Relaxed structures from a DFT study of an adatom of W on free-standing monolayer 2H-MoS2

They can include metastable forms and reference structures, such as a clean host or a free molecule. Learned potentials proposed many of the starting structures, and made any amorphous part.

A slab (Mo36S72W, charge +1, net moment 1 μB), relaxed in rev-vdW-DF2:
109
Lattice="19.0201 0 0 -9.5101 16.4719 0 0 0 19" pbc="T T F"
S 6.177 12.718 7.599
S 12.643 1.824 7.714
S -1.558 4.598 7.738
S 11.063 4.557 7.699
S 14.268 4.599 7.678
S -3.136 7.341 7.707
S 9.487 7.292 7.714
S 12.702 7.312 7.678
S -4.723 10.078 7.738
S 0.009 1.837 7.847
S 6.283 1.797 7.823
S 9.458 1.81 7.754
S 15.842 1.874 7.76
S 4.731 4.529 7.807
S 7.881 4.54 7.754
S 1.602 4.561 7.803
S 0.035 7.334 7.754
S 3.185 7.313 7.782
S 6.327 7.297 7.768
S 7.968 10.047 7.765
S 11.129 10.037 7.76
S -1.556 10.089 7.754
S 1.613 10.082 7.772
S 4.771 10.05 7.774
S 9.689 12.713 7.758
S -6.33 12.816 7.847
S -3.174 12.833 7.803
S 0.001 12.828 7.782
S 3.164 12.833 7.774
S -1.637 15.559 7.807
S 1.558 15.557 7.768
S 4.76 15.603 7.765
S 7.929 15.761 7.758
S 3.135 1.746 7.888
S -4.845 15.568 7.888
S -8.028 15.497 8.037
Mo 7.913 13.719 8.871
Mo 12.673 5.487 9.246
Mo 9.487 0.002 9.344
Mo 12.66 0.02 9.317
Mo 7.899 2.73 9.347
Mo 11.067 2.743 9.287
Mo -1.602 2.814 9.349
Mo 14.219 2.798 9.264
Mo -3.171 5.514 9.273
Mo 0.004 5.515 9.334
Mo 6.33 5.47 9.344
Mo 9.494 5.467 9.287
Mo -4.735 8.223 9.273
Mo -1.566 8.247 9.305
Mo 1.605 8.25 9.339
Mo 4.767 8.233 9.347
Mo 7.932 8.208 9.317
Mo 11.118 8.17 9.264
Mo -6.289 10.933 9.349
Mo -3.147 10.972 9.334
Mo 0.022 10.991 9.339
Mo 3.199 10.998 9.338
Mo 6.392 10.974 9.307
Mo 1.588 13.739 9.347
Mo 4.774 13.775 9.307
Mo 15.812 0.088 9.38
Mo 4.729 2.723 9.413
Mo 1.579 2.763 9.411
Mo 3.174 5.496 9.367
Mo 9.567 10.904 9.38
Mo -4.742 13.713 9.411
Mo -1.578 13.727 9.367
Mo -3.202 16.461 9.413
Mo 18.895 0.124 9.545
Mo 11.14 13.557 9.545
Mo -6.404 16.435 9.51
S 11.097 4.577 10.837
S 14.24 4.616 10.83
S 12.702 7.279 10.83
S 6.568 12.943 10.761
S 9.511 1.84 10.895
S 12.655 1.867 10.857
S 15.742 1.984 10.875
S -1.617 4.649 10.891
S 1.577 4.628 10.939
S 4.756 4.585 10.942
S 7.934 4.571 10.895
S -3.165 7.323 10.852
S 0.003 7.346 10.895
S 3.18 7.341 10.922
S 6.355 7.307 10.904
S 9.529 7.281 10.857
S 11.175 9.896 10.875
S -4.708 10.002 10.891
S 7.935 10.021 10.898
S -1.561 10.056 10.895
S 1.613 10.082 10.907
S 4.802 10.09 10.892
S -3.128 12.778 10.939
S 0.022 12.81 10.922
S 3.214 12.84 10.892
S -1.576 15.552 10.942
S 1.58 15.576 10.904
S 4.721 15.588 10.898
S 3.144 1.84 11.013
S 6.344 1.832 10.961
S -0.028 1.999 11.001
S -6.208 12.703 11.001
W 8.704 14.176 11.037
S -4.76 15.529 11.013
S -8.1 15.456 11.142
S 9.983 12.311 11.401
S 7.728 16.216 11.401

A slab (Mo36S72W), relaxed in rev-vdW-DF2:
109
Lattice="19.0201 0 0 -9.5101 16.4719 0 0 0 19" pbc="T T F"
S 6.14 12.696 7.598
S 12.643 1.828 7.747
S 11.063 4.557 7.734
S 14.27 4.603 7.713
S -3.132 7.343 7.742
S 9.489 7.29 7.747
S 12.706 7.312 7.713
S 9.453 1.809 7.789
S 15.847 1.888 7.797
S 4.726 4.524 7.846
S 7.879 4.537 7.79
S -1.556 4.605 7.778
S 1.601 4.564 7.845
S 0.035 7.336 7.789
S 3.181 7.311 7.814
S 6.324 7.292 7.797
S 4.763 10.04 7.794
S 7.974 10.042 7.79
S 11.143 10.034 7.797
S -4.715 10.076 7.777
S -1.555 10.089 7.789
S 1.608 10.08 7.8
S 9.703 12.71 7.814
S -3.172 12.831 7.845
S -0.003 12.826 7.813
S 3.152 12.831 7.793
S -1.644 15.557 7.846
S 1.552 15.558 7.797
S 4.759 15.611 7.789
S 7.934 15.774 7.814
S 3.123 1.74 7.939
S 0.01 1.85 7.894
S 6.275 1.793 7.865
S -6.319 12.81 7.894
S -4.857 15.561 7.939
S -8.061 15.478 8.117
Mo 7.878 13.699 8.866
Mo 12.656 0.018 9.343
Mo 11.065 2.743 9.319
Mo 14.219 2.803 9.298
Mo -3.17 5.521 9.309
Mo 9.493 5.466 9.32
Mo 12.674 5.487 9.28
Mo -4.729 8.22 9.309
Mo -1.563 8.249 9.341
Mo 7.929 8.206 9.343
Mo 11.122 8.167 9.298
Mo 6.385 10.972 9.317
Mo 4.77 13.77 9.316
Mo 9.485 0 9.378
Mo 15.798 0.104 9.413
Mo 7.896 2.729 9.383
Mo -1.599 2.832 9.395
Mo 0.005 5.524 9.373
Mo 3.173 5.501 9.405
Mo 6.327 5.469 9.378
Mo 4.764 8.23 9.374
Mo 1.605 8.252 9.371
Mo -6.272 10.925 9.394
Mo 9.574 10.884 9.413
Mo -3.139 10.968 9.373
Mo 0.024 10.991 9.371
Mo 3.196 10.996 9.36
Mo -1.574 13.724 9.404
Mo 1.585 13.737 9.373
Mo 4.724 2.721 9.455
Mo 1.576 2.777 9.461
Mo -4.732 13.703 9.46
Mo -3.207 16.457 9.454
Mo 18.884 0.178 9.625
Mo 11.181 13.52 9.625
Mo -6.416 16.428 9.559
S 6.582 12.951 10.761
S 9.51 1.839 10.928
S 12.655 1.862 10.886
S 15.739 1.991 10.913
S 7.933 4.571 10.928
S 11.096 4.576 10.87
S 14.24 4.618 10.864
S -1.619 4.666 10.932
S -3.161 7.326 10.889
S 6.353 7.309 10.932
S 9.525 7.283 10.886
S 12.705 7.278 10.864
S 0.007 7.354 10.932
S 11.178 9.889 10.913
S -4.694 9.992 10.932
S 7.928 10.022 10.922
S -1.553 10.055 10.932
S 1.618 10.085 10.936
S 4.805 10.095 10.911
S 3.219 12.84 10.911
S 1.581 15.574 10.932
S 4.719 15.581 10.922
S 6.341 1.831 11
S 1.579 4.644 10.981
S 4.754 4.587 10.979
S 3.182 7.347 10.955
S -3.114 12.772 10.981
S 0.029 12.808 10.955
W 8.734 14.193 10.984
S -1.575 15.55 10.979
S 3.139 1.839 11.058
S -0.033 2.046 11.069
S -6.17 12.675 11.068
S -4.762 15.525 11.058
S -8.103 15.454 11.185
S 9.985 12.31 11.402
S 7.729 16.218 11.401

A slab (Mo36S72W, charge -1, net moment 1 μB), relaxed in rev-vdW-DF2:
109
Lattice="19.0201 0 0 -9.5101 16.4719 0 0 0 19" pbc="T T F"
S 6.1 12.673 7.575
S 14.272 4.602 7.736
S 12.707 7.314 7.736
S 9.456 1.809 7.814
S 12.648 1.825 7.77
S 15.855 1.884 7.821
S 7.88 4.539 7.814
S -1.556 4.608 7.8
S 11.065 4.558 7.758
S -3.132 7.343 7.764
S 0.032 7.336 7.81
S 3.176 7.309 7.834
S 6.323 7.295 7.818
S 9.49 7.296 7.77
S 4.75 10.032 7.808
S 11.144 10.043 7.821
S -4.712 10.075 7.801
S -1.556 10.086 7.81
S 1.599 10.075 7.817
S 7.975 10.052 7.809
S 9.697 12.732 7.849
S -0.007 12.823 7.834
S 3.138 12.824 7.808
S 1.554 15.555 7.818
S 4.768 15.608 7.809
S 7.95 15.758 7.848
S 6.275 1.793 7.891
S 0.011 1.863 7.907
S 4.725 4.526 7.87
S 1.599 4.568 7.869
S -6.306 12.804 7.908
S -3.17 12.828 7.869
S -1.643 15.555 7.871
S 3.12 1.747 7.963
S -4.852 15.555 7.963
S -8.053 15.483 8.131
Mo 7.824 13.669 8.896
Mo 11.07 2.742 9.342
Mo 14.225 2.801 9.32
Mo -3.17 5.523 9.331
Mo 9.495 5.47 9.342
Mo 12.676 5.488 9.303
Mo -4.727 8.22 9.331
Mo 11.124 8.173 9.32
Mo 6.363 10.977 9.323
Mo 4.763 13.749 9.323
Mo 12.662 0.012 9.362
Mo 15.815 0.101 9.433
Mo 7.898 2.729 9.406
Mo -1.594 2.837 9.417
Mo 0.004 5.528 9.396
Mo 3.171 5.505 9.427
Mo 6.327 5.472 9.4
Mo -1.564 8.248 9.364
Mo 4.758 8.229 9.393
Mo 7.926 8.215 9.362
Mo 1.601 8.251 9.392
Mo -6.265 10.927 9.418
Mo 9.58 10.9 9.434
Mo -3.136 10.966 9.397
Mo 0.021 10.987 9.393
Mo 3.185 10.99 9.375
Mo -1.572 13.72 9.428
Mo 1.58 13.733 9.393
Mo -0.022 16.47 9.4
Mo 4.723 2.724 9.477
Mo 1.568 2.786 9.488
Mo -4.728 13.692 9.488
Mo -3.205 16.455 9.478
Mo -0.113 0.211 9.643
Mo -7.799 13.523 9.643
Mo -6.412 16.43 9.58
S 6.546 12.931 10.784
S 9.513 1.838 10.949
S 12.662 1.856 10.906
S 15.747 1.985 10.933
S 7.933 4.574 10.949
S 11.098 4.577 10.891
S 14.242 4.616 10.886
S -3.162 7.325 10.912
S 9.524 7.292 10.906
S 12.704 7.281 10.886
S 11.177 9.9 10.933
S 7.921 10.039 10.932
S 4.797 10.093 10.926
S 3.214 12.834 10.926
S 4.729 15.567 10.932
S 6.34 1.83 11.021
S 4.754 4.59 11.001
S -1.619 4.668 10.955
S 1.578 4.651 11.006
S 3.179 7.349 10.977
S 6.353 7.316 10.951
S 0.005 7.355 10.956
S -4.692 9.99 10.955
S -1.553 10.053 10.956
S 1.613 10.082 10.958
S -3.108 12.767 11.007
S 0.029 12.805 10.977
W 8.737 14.195 10.956
S -1.573 15.549 11.001
S 1.587 15.57 10.951
S 3.139 1.842 11.082
S -0.034 2.06 11.106
S -6.158 12.667 11.107
S -4.76 15.523 11.082
S -8.093 15.46 11.173
S 9.994 12.327 11.425
S 7.748 16.218 11.425
